Relaxed structures from a DFT study of Al(CH3CH(CH2)CH3)2(Me-amd) adsorbed on Al/Ni-terminated NiAl(110)

They can include metastable forms and reference structures, such as a clean host or a free molecule. Learned potentials proposed many of the starting structures, and made any amorphous part.

A slab (Al57C12H27N2Ni56), relaxed in rev-vdW-DF2 with the first 56 atoms held:
154
Lattice="14.112 0 0 -4.704 11.6418 0 0 0 25" pbc="T T F"
Ni 0 0 6
Ni 7.056 0 6
Al 4.704 0.832 6
Al 11.76 0.832 6
Ni 2.352 1.663 6
Ni 9.408 1.663 6
Al 0 2.495 6
Al 7.056 2.495 6
Ni 4.704 3.326 6
Ni 11.76 3.326 6
Al 2.352 4.158 6
Al 9.408 4.158 6
Ni 0 4.989 6
Ni 7.056 4.989 6
Al -2.352 5.821 6
Al 4.704 5.821 6
Ni 2.352 6.652 6
Ni 9.408 6.652 6
Al 0 7.484 6
Al 7.056 7.484 6
Ni -2.352 8.316 6
Ni 4.704 8.316 6
Al 2.352 9.147 6
Al 9.408 9.147 6
Ni 0 9.979 6
Ni 7.056 9.979 6
Al -2.352 10.81 6
Al 4.704 10.81 6
Ni 3.528 0 8.037
Ni 10.584 0 8.037
Al 1.176 0.832 8.037
Al 8.232 0.832 8.037
Ni 5.88 1.663 8.037
Ni 12.936 1.663 8.037
Al 3.528 2.495 8.037
Al 10.584 2.495 8.037
Ni 1.176 3.326 8.037
Ni 8.232 3.326 8.037
Al -1.176 4.158 8.037
Al 5.88 4.158 8.037
Ni 3.528 4.989 8.037
Ni 10.584 4.989 8.037
Al 1.176 5.821 8.037
Al 8.232 5.821 8.037
Ni -1.176 6.652 8.037
Ni 5.88 6.652 8.037
Al 3.528 7.484 8.037
Al 10.584 7.484 8.037
Ni 1.176 8.316 8.037
Ni 8.232 8.316 8.037
Al -1.176 9.147 8.037
Al 5.88 9.147 8.037
Ni -3.528 9.979 8.037
Ni 3.528 9.979 8.037
Al 1.176 10.81 8.037
Al 8.232 10.81 8.037
Ni 7.045 -0.001 10.032
Ni 14.104 0.015 10.03
Ni 2.344 1.665 10.04
Al 0.006 2.51 10.044
Ni 4.699 3.323 10.049
Ni 0.008 5.003 10.024
Ni 7.061 4.973 10.045
Ni 2.353 6.654 10.045
Ni 9.41 6.667 10.034
Ni -2.351 8.326 10.044
Ni 4.688 8.32 10.021
Ni -0.01 9.982 10.038
Al 4.694 0.831 10.069
Al 11.729 0.823 10.141
Ni 9.427 1.685 10.124
Al 7.047 2.489 10.067
Ni 11.738 3.317 10.084
Al 2.353 4.162 10.07
Al 9.405 4.166 10.067
Al -2.343 5.835 10.051
Al 4.701 5.821 10.067
Al 0.001 7.491 10.068
Al 7.053 7.484 10.061
Al 2.338 9.145 10.056
Al 9.407 9.157 10.069
Ni 7.05 9.995 10.055
Al -2.361 10.816 10.07
Al 4.716 10.839 10.12
Ni 3.514 0 11.995
Ni 5.829 1.66 12.006
Ni 13.001 1.709 11.963
Ni 1.173 3.334 11.99
Ni 8.227 3.34 12.03
Ni 3.526 4.99 12
Ni 10.594 5.038 11.953
Ni 5.871 6.642 11.986
Ni -1.176 6.677 11.991
Ni 1.169 8.312 11.998
Ni 8.221 8.336 11.991
Ni 3.475 9.95 11.975
Ni -3.522 9.989 12.001
Al 8.167 0.841 12.129
Al -1.147 4.197 12.124
Al 5.863 9.11 12.092
Al 1.181 0.838 12.212
Al 3.498 2.502 12.186
Al 5.881 4.166 12.171
Al 1.174 5.826 12.198
Al 8.228 5.834 12.167
Al 3.524 7.479 12.199
Al 10.576 7.506 12.194
Al -1.177 9.156 12.205
Al 1.155 10.798 12.187
Al 8.255 10.83 12.153
Ni 10.528 0.048 12.254
Al 10.6 2.552 12.373
H 5.881 1.597 14.172
N 10.476 0.165 14.258
N 10.63 2.49 14.411
H 11.389 4.452 14.437
H 4.843 9.936 14.411
Al 8.562 3.196 14.467
H 7.761 5.555 14.783
C 10.7 1.225 14.993
H 12.54 3.228 15.034
C 11.481 3.533 15.037
H 6.524 9.963 15.01
C 5.58 10.535 14.967
H 8.024 0.748 15.207
H 9.469 5.561 15.162
C 6.075 1.655 15.278
H 5.709 3.819 15.297
C 8.533 5.003 15.362
C 7.594 1.736 15.464
H 1.261 11.125 15.47
H 4.26 2.83 15.577
H 4.396 0.306 15.665
C 5.341 2.896 15.78
C 5.475 0.383 15.879
H 5.192 10.665 15.986
H 11.165 3.783 16.057
C 10.987 1.099 16.469
H 7.811 1.887 16.543
H 7.057 7.005 16.573
H 11.691 0.277 16.657
H 11.41 2.015 16.887
H 5.473 3.015 16.869
C 8.162 5.141 16.85
H 5.611 0.369 16.974
H 10.058 0.879 17.02
H 7.236 4.567 17.033
H 8.762 7.229 17.026
C 7.869 6.606 17.201
H 9.425 3.511 17.585
H 10.19 5.125 17.649
C 9.239 4.58 17.78
H 7.574 6.721 18.257
H 8.945 4.678 18.836

A slab (Al57C12H27N2Ni56), relaxed in rev-vdW-DF2 with the first 56 atoms held:
154
Lattice="14.112 0 0 -4.704 11.6418 0 0 0 25" pbc="T T F"
Ni 0 0 6
Ni 7.056 0 6
Al 4.704 0.832 6
Al 11.76 0.832 6
Ni 2.352 1.663 6
Ni 9.408 1.663 6
Al 0 2.495 6
Al 7.056 2.495 6
Ni 4.704 3.326 6
Ni 11.76 3.326 6
Al 2.352 4.158 6
Al 9.408 4.158 6
Ni 0 4.989 6
Ni 7.056 4.989 6
Al -2.352 5.821 6
Al 4.704 5.821 6
Ni 2.352 6.652 6
Ni 9.408 6.652 6
Al 0 7.484 6
Al 7.056 7.484 6
Ni -2.352 8.316 6
Ni 4.704 8.316 6
Al 2.352 9.147 6
Al 9.408 9.147 6
Ni 0 9.979 6
Ni 7.056 9.979 6
Al -2.352 10.81 6
Al 4.704 10.81 6
Ni 3.528 0 8.037
Ni 10.584 0 8.037
Al 1.176 0.832 8.037
Al 8.232 0.832 8.037
Ni 5.88 1.663 8.037
Ni 12.936 1.663 8.037
Al 3.528 2.495 8.037
Al 10.584 2.495 8.037
Ni 1.176 3.326 8.037
Ni 8.232 3.326 8.037
Al -1.176 4.158 8.037
Al 5.88 4.158 8.037
Ni 3.528 4.989 8.037
Ni 10.584 4.989 8.037
Al 1.176 5.821 8.037
Al 8.232 5.821 8.037
Ni -1.176 6.652 8.037
Ni 5.88 6.652 8.037
Al 3.528 7.484 8.037
Al 10.584 7.484 8.037
Ni 1.176 8.316 8.037
Ni 8.232 8.316 8.037
Al -1.176 9.147 8.037
Al 5.88 9.147 8.037
Ni -3.528 9.979 8.037
Ni 3.528 9.979 8.037
Al 1.176 10.81 8.037
Al 8.232 10.81 8.037
Al 4.698 0.83 10.048
Ni 2.345 1.664 10.047
Ni 4.706 3.328 10.026
Ni 11.759 3.335 10.035
Ni -0.006 4.997 10.04
Ni 7.065 4.99 10.04
Ni 2.349 6.654 10.04
Ni 9.406 6.653 10.047
Ni -2.356 8.321 10.039
Ni 4.708 8.309 10.022
Ni 7.065 9.979 10.029
Ni 9.402 11.639 10.035
Al 11.762 0.842 10.053
Ni 9.383 1.651 10.074
Al -0.007 2.499 10.066
Al 7.05 2.494 10.085
Al 2.345 4.168 10.068
Al 9.411 4.16 10.065
Al -2.354 5.828 10.073
Al 4.706 5.824 10.07
Al -0.007 7.489 10.065
Al 7.057 7.484 10.075
Al 2.346 9.146 10.052
Al 9.409 9.146 10.075
Ni 0.015 9.998 10.069
Al -2.351 10.811 10.075
Al 4.703 10.813 10.06
Ni 7.05 0.009 10.171
Ni 3.529 9.953 11.935
Ni 3.545 0.031 11.999
Ni 10.593 0.014 11.951
Ni 5.785 1.67 12.007
Ni 12.928 1.668 11.987
Ni 1.161 3.333 11.986
Ni 8.237 3.339 11.986
Ni 3.524 5.014 11.989
Ni 10.582 5.004 11.996
Ni -1.176 6.659 11.997
Ni 5.877 6.651 11.998
Ni 1.178 8.321 11.977
Ni 8.229 8.317 11.999
Ni -3.534 9.985 12.002
Al 3.508 2.538 12.134
Al 1.157 0.826 12.158
Al 10.583 2.511 12.157
Al -1.185 4.163 12.201
Al 5.876 4.161 12.175
Al 1.172 5.83 12.195
Al 8.229 5.825 12.201
Al 3.527 7.494 12.199
Al 10.585 7.492 12.201
Al -1.184 9.156 12.159
Al 5.879 9.151 12.174
Al 8.224 10.813 12.192
Al 8.178 0.861 12.433
Al 1.183 10.804 12.382
N 8.244 0.325 14.378
Al 5.132 1.257 14.44
H 1.943 2.11 14.366
N 1.403 11.027 14.527
H 9.804 1.668 14.747
H -0.424 10.019 14.784
H 5.619 11.61 14.759
H 5.852 3.633 14.923
H 7.286 2.639 15.037
H 0.989 8.976 15.016
C 2.717 11.119 14.962
C 9.508 0.652 15.051
H -1.736 11.593 15.088
C 0.59 9.986 15.2
C 3.397 0.912 15.423
C 2.254 1.942 15.423
C 6.229 2.683 15.358
H 3.49 3.755 15.424
H 0.684 0.448 15.709
H 3.013 9.15 15.677
H 1.796 4.018 15.887
C 2.641 3.315 15.971
C 3.184 10.179 16.035
H 9.397 0.656 16.144
C 1.015 1.403 16.147
H 0.174 2.115 16.085
H 4.252 10.284 16.241
H 0.515 10.167 16.283
H 3.71 0.746 16.478
C 6.149 2.802 16.89
H 6.553 4.949 16.903
H 2.916 3.248 17.037
H 2.623 10.296 16.973
H 7.996 3.936 17.123
H 1.236 1.225 17.213
H 5.092 2.945 17.172
H 6.05 0.659 17.317
H 7.699 1.345 17.366
C 6.927 4.03 17.38
C 6.641 1.544 17.606
H 6.849 4.153 18.473
H 6.565 1.649 18.699

A slab (Al57C12H27N2Ni56), relaxed in rev-vdW-DF2 with the first 56 atoms held:
154
Lattice="14.112 0 0 -4.704 11.6418 0 0 0 25" pbc="T T F"
Ni 0 0 6
Ni 7.056 0 6
Al 4.704 0.832 6
Al 11.76 0.832 6
Ni 2.352 1.663 6
Ni 9.408 1.663 6
Al 0 2.495 6
Al 7.056 2.495 6
Ni 4.704 3.326 6
Ni 11.76 3.326 6
Al 2.352 4.158 6
Al 9.408 4.158 6
Ni 0 4.989 6
Ni 7.056 4.989 6
Al -2.352 5.821 6
Al 4.704 5.821 6
Ni 2.352 6.652 6
Ni 9.408 6.652 6
Al 0 7.484 6
Al 7.056 7.484 6
Ni -2.352 8.316 6
Ni 4.704 8.316 6
Al 2.352 9.147 6
Al 9.408 9.147 6
Ni 0 9.979 6
Ni 7.056 9.979 6
Al -2.352 10.81 6
Al 4.704 10.81 6
Ni 3.528 0 8.037
Ni 10.584 0 8.037
Al 1.176 0.832 8.037
Al 8.232 0.832 8.037
Ni 5.88 1.663 8.037
Ni 12.936 1.663 8.037
Al 3.528 2.495 8.037
Al 10.584 2.495 8.037
Ni 1.176 3.326 8.037
Ni 8.232 3.326 8.037
Al -1.176 4.158 8.037
Al 5.88 4.158 8.037
Ni 3.528 4.989 8.037
Ni 10.584 4.989 8.037
Al 1.176 5.821 8.037
Al 8.232 5.821 8.037
Ni -1.176 6.652 8.037
Ni 5.88 6.652 8.037
Al 3.528 7.484 8.037
Al 10.584 7.484 8.037
Ni 1.176 8.316 8.037
Ni 8.232 8.316 8.037
Al -1.176 9.147 8.037
Al 5.88 9.147 8.037
Ni -3.528 9.979 8.037
Ni 3.528 9.979 8.037
Al 1.176 10.81 8.037
Al 8.232 10.81 8.037
Ni 9.403 1.648 10.031
Ni 2.35 1.666 10.032
Al 7.044 2.486 10.048
Ni 4.697 3.327 10.039
Ni 11.764 3.329 10.035
Ni -0.002 4.993 10.043
Ni 2.352 6.65 10.047
Ni -2.348 8.326 10.028
Ni 4.728 8.292 10.046
Ni 0.012 9.974 10.044
Al -2.328 10.823 10.037
Ni -4.694 11.637 10.028
Ni 2.353 11.633 10.044
Al 4.707 0.829 10.068
Al 11.76 0.83 10.067
Al -0.002 2.495 10.067
Al 9.405 4.146 10.067
Al 2.345 4.157 10.068
Ni 7.061 5.011 10.071
Al -2.344 5.824 10.054
Al 4.692 5.808 10.056
Ni 9.387 6.638 10.133
Al 0.003 7.486 10.072
Al 2.361 9.142 10.069
Al 9.395 9.124 10.115
Ni 7.064 9.961 10.055
Al 4.71 10.797 10.067
Al 7.09 7.495 10.15
Ni -3.458 10.049 11.937
Ni 5.88 1.655 11.995
Ni 12.938 1.682 11.993
Ni 1.171 3.331 11.994
Ni 8.209 3.279 11.956
Ni 3.5 4.973 12.005
Ni 10.599 4.985 11.961
Ni -1.163 6.644 12.001
Ni 5.819 6.631 12.021
Ni 1.187 8.318 11.997
Ni 3.529 9.978 11.994
Ni -1.173 11.636 11.993
Ni 5.878 11.622 11.993
Al 5.867 4.142 12.141
Al 10.658 7.474 12.141
Al 8.227 10.852 12.113
Al 8.236 0.815 12.199
Al 1.179 0.86 12.187
Al 3.522 2.473 12.171
Al 10.578 2.487 12.174
Al -1.18 4.16 12.201
Al 1.164 5.824 12.187
Al 3.521 7.492 12.179
Ni 8.321 8.305 12.249
Al -1.156 9.143 12.197
Al 5.881 9.129 12.183
Al 1.179 10.808 12.202
Al 8.197 5.762 12.337
H 3.535 4.805 14.149
N 9.089 8.049 14.149
H 9.845 10.017 14.113
N 8.227 5.904 14.392
Al 6.118 6.508 14.449
H 7.895 3.827 14.478
C 9.729 9.191 14.828
C 8.984 6.949 14.876
H 5.085 8.775 14.866
H 9.482 4.316 15.09
C 8.418 4.595 15.066
H 5.715 4.013 15.159
H -3.376 8.949 15.203
H 6.802 8.94 15.166
C 3.734 4.841 15.256
H 3.264 6.984 15.339
H 3.72 2.661 15.393
C 5.251 4.978 15.436
C 5.936 8.285 15.384
H 2.116 3.41 15.61
H 1.865 5.916 15.58
H 9.101 9.547 15.663
C 3.192 3.528 15.824
C 2.941 6.031 15.791
H 10.79 6.54 15.921
H 8 4.591 16.084
C 9.74 6.789 16.167
H 5.474 5.112 16.516
H 9.341 5.985 16.789
H 9.748 7.709 16.758
H 4.361 10.088 16.78
H 3.332 3.493 16.918
H 3.061 6.121 16.884
C 5.64 8.32 16.894
H 4.784 7.654 17.098
H 6.063 10.443 17.151
C 5.24 9.732 17.34
H 7.104 6.79 17.447
H 7.698 8.468 17.582
C 6.819 7.817 17.726
H 5 9.768 18.415
H 6.582 7.816 18.802

A slab (Al57C12H27N2Ni56), relaxed in rev-vdW-DF2 with the first 56 atoms held:
154
Lattice="14.112 0 0 -4.704 11.6418 0 0 0 25" pbc="T T F"
Ni 0 0 6
Ni 7.056 0 6
Al 4.704 0.832 6
Al 11.76 0.832 6
Ni 2.352 1.663 6
Ni 9.408 1.663 6
Al 0 2.495 6
Al 7.056 2.495 6
Ni 4.704 3.326 6
Ni 11.76 3.326 6
Al 2.352 4.158 6
Al 9.408 4.158 6
Ni 0 4.989 6
Ni 7.056 4.989 6
Al -2.352 5.821 6
Al 4.704 5.821 6
Ni 2.352 6.652 6
Ni 9.408 6.652 6
Al 0 7.484 6
Al 7.056 7.484 6
Ni -2.352 8.316 6
Ni 4.704 8.316 6
Al 2.352 9.147 6
Al 9.408 9.147 6
Ni 0 9.979 6
Ni 7.056 9.979 6
Al -2.352 10.81 6
Al 4.704 10.81 6
Ni 3.528 0 8.037
Ni 10.584 0 8.037
Al 1.176 0.832 8.037
Al 8.232 0.832 8.037
Ni 5.88 1.663 8.037
Ni 12.936 1.663 8.037
Al 3.528 2.495 8.037
Al 10.584 2.495 8.037
Ni 1.176 3.326 8.037
Ni 8.232 3.326 8.037
Al -1.176 4.158 8.037
Al 5.88 4.158 8.037
Ni 3.528 4.989 8.037
Ni 10.584 4.989 8.037
Al 1.176 5.821 8.037
Al 8.232 5.821 8.037
Ni -1.176 6.652 8.037
Ni 5.88 6.652 8.037
Al 3.528 7.484 8.037
Al 10.584 7.484 8.037
Ni 1.176 8.316 8.037
Ni 8.232 8.316 8.037
Al -1.176 9.147 8.037
Al 5.88 9.147 8.037
Ni -3.528 9.979 8.037
Ni 3.528 9.979 8.037
Al 1.176 10.81 8.037
Al 8.232 10.81 8.037
Ni 7.046 -0.001 10.032
Ni 2.357 1.656 10.035
Ni 9.399 1.668 10.023
Ni 4.704 3.326 10.048
Ni 11.763 3.33 10.036
Ni 0.005 4.989 10.043
Ni 7.049 4.988 10.031
Ni 2.352 6.645 10.033
Ni 9.412 6.654 10.035
Ni -2.35 8.32 10.043
Al 9.413 9.152 10.041
Ni 0 9.983 10.044
Al 4.704 0.833 10.071
Al 11.761 0.839 10.054
Al 0.011 2.494 10.056
Al 7.053 2.495 10.075
Al 2.353 4.152 10.074
Al 9.404 4.155 10.067
Al -2.345 5.814 10.067
Al 4.7 5.819 10.061
Al 0.006 7.484 10.064
Al 7.067 7.489 10.09
Ni 4.731 8.326 10.074
Al 2.351 9.141 10.059
Al -2.365 10.805 10.096
Al 4.698 10.805 10.054
Ni 9.388 11.623 10.072
Ni 7.058 9.979 10.161
Ni 10.555 0.025 11.929
Ni 3.547 0.002 11.996
Ni 5.881 1.664 12
Ni 12.943 1.684 11.96
Ni 1.173 3.317 11.996
Ni 8.233 3.327 11.996
Ni 3.531 4.979 11.994
Ni 10.58 4.968 11.988
Ni -1.151 6.643 11.984
Ni 5.875 6.638 11.977
Ni 1.18 8.312 11.988
Ni 8.331 8.336 11.996
Ni -3.612 9.916 12.047
Ni 3.531 9.969 11.963
Al 1.188 0.813 12.149
Al 10.626 7.435 12.14
Al 3.525 7.473 12.148
Al 8.226 0.828 12.189
Al 3.525 2.489 12.202
Al 10.583 2.487 12.189
Al -1.175 4.158 12.194
Al 5.883 4.157 12.2
Al 1.188 5.815 12.201
Al 8.226 5.818 12.169
Al -1.176 9.148 12.162
Al 1.188 10.806 12.198
Al 5.935 9.124 12.416
Al 8.188 10.86 12.371
H -1.485 9.134 14.362
Al 9.369 9.138 14.401
N 5.981 9.46 14.395
N 7.95 10.733 14.509
H 0.099 0.502 14.665
H 4.658 7.87 14.687
H 9.089 6.639 14.796
H 12.616 1.18 14.999
H 7.512 7.378 14.979
H 3.917 9.462 14.979
C 6.704 10.379 15.003
C 13.248 0.291 15.145
C 4.838 8.871 15.109
H -2.999 10.915 15.209
H -2.581 7.096 15.31
C 8.572 7.497 15.272
C -1.816 9.148 15.431
C -3.174 9.858 15.469
H -0.865 7.215 15.748
H 10.706 0.543 15.845
H -0.646 10.955 15.782
C -1.85 7.69 15.882
H 0.248 9.441 16.089
H 13.437 0.135 16.218
H 5.052 8.739 16.178
C -0.736 9.932 16.18
C 6.159 11.143 16.177
H -3.533 9.86 16.522
H 5.195 10.757 16.513
H 8.76 5.152 16.716
C 8.709 7.334 16.798
H -2.116 7.621 16.95
H 7.142 5.832 16.994
H 6.85 11.172 17.028
H 9.779 7.4 17.061
C 8.212 5.951 17.238
H 8.37 9.43 17.323
H -0.984 10.004 17.252
H 6.902 8.415 17.353
C 7.982 8.43 17.576
H 8.333 5.8 18.323
H 8.096 8.295 18.663
